Relaxed crystal structures

NaLiBi2O6 (R3), relaxed in r2SCAN:
{"group": "R3", "cell": {"a": 5.503, "c": 14.259}, "sites": [["Li", "3a", 0, 0, 0.285], ["Na", "3a", 0, 0, 0.7713], ["Bi", "3a", 0, 0, -0.0081], ["Bi", "3a", 0, 0, 0.4946], ["O", "9b", 0.0665, 0.3606, 0.0605], ["O", "9b", 0.6489, 0.9628, 0.5646]]}
